Relaxed structures from a DFT study of the aqueous cleavage of the Si-B bond of SiH2(OH)-BH3⁻ (a cluster model of boron-doped silicon) by HF2⁻; 3 further explicit waters

They can include metastable forms and fragments. Learned potentials proposed many of the starting structures.

The reactants' complex (1 B, 2 F, 13 H, 4 O and 1 Si atoms, charge -2, singlet), relaxed in B3LYP-D4 in a continuum of water:
21
pbc="F F F"
O 1.109 -1.421 -0.48
Si 0.484 -0.74 -1.914
B 0.395 1.256 -1.888
F 0.211 1.046 2.869
F -1.621 -0.263 2.446
O 2.066 0.766 0.929
O -2.571 0.568 0.045
O -0.685 -2.565 1.296
H -1.051 -1.769 1.738
H 1.338 -1.314 -3.016
H -0.813 -1.476 -2.103
H -0.013 1.656 -2.985
H 1.533 1.704 -1.682
H -0.355 1.662 -0.991
H -0.664 0.422 2.676
H 1.518 -0.738 0.103
H 1.791 1.331 0.184
H -2.239 0.265 0.919
H -1.775 0.896 -0.414
H 1.389 0.915 1.628
H -0.048 -2.198 0.64

The products' complex (1 B, 2 F, 13 H, 4 O and 1 Si atoms, charge -2, singlet), relaxed in B3LYP-D4 in a continuum of water:
21
pbc="F F F"
O 1.009 1.369 -0.405
Si 1.008 2.154 1.092
B -1.377 -0.951 -2.043
F -0.781 2.029 1.177
F 2.734 2.277 1.026
O -1.754 -0.503 1.274
O 0.594 -1.988 1.764
O 1.752 -1.276 -0.714
H 0.127 1.122 -0.74
H 1.085 1.339 2.331
H 0.867 3.632 1.122
H -1.823 -1.656 -1.124
H -1.171 0.201 -1.634
H -0.317 -1.449 -2.455
H 1.057 -1.802 0.917
H -1.449 0.431 1.265
H -1.786 -0.755 0.328
H -2.2 -0.92 -2.968
H -0.242 -1.478 1.679
H 1.654 -0.306 -0.57
H 1.01 -1.47 -1.321

An intermediate (1 B, 2 F, 13 H, 4 O and 1 Si atoms, charge -2, singlet), relaxed in B3LYP-D4 in a continuum of water:
21
pbc="F F F"
O 0.081 0.95 1.25
Si -0.147 2.194 0.213
B -0.667 2.013 -1.956
F 2.062 -0.466 0.98
F -0.684 -3.052 0.027
O -1.98 -1.044 1.088
O 1.034 -1.53 -1.29
O 1.151 -2.814 1.929
H 0.218 1.819 -2.759
H 1.091 2.983 0.079
H -1.347 2.9 0.683
H -0.611 3.154 -1.503
H -0.371 1.159 -1.039
H -1.805 1.705 -2.238
H 0.449 -2.974 1.247
H -1.286 -0.363 1.196
H 0.934 0.361 1.157
H -1.506 -1.816 0.674
H 0.363 -2.122 -0.861
H 1.481 -1.107 -0.522
H 1.541 -1.953 1.646
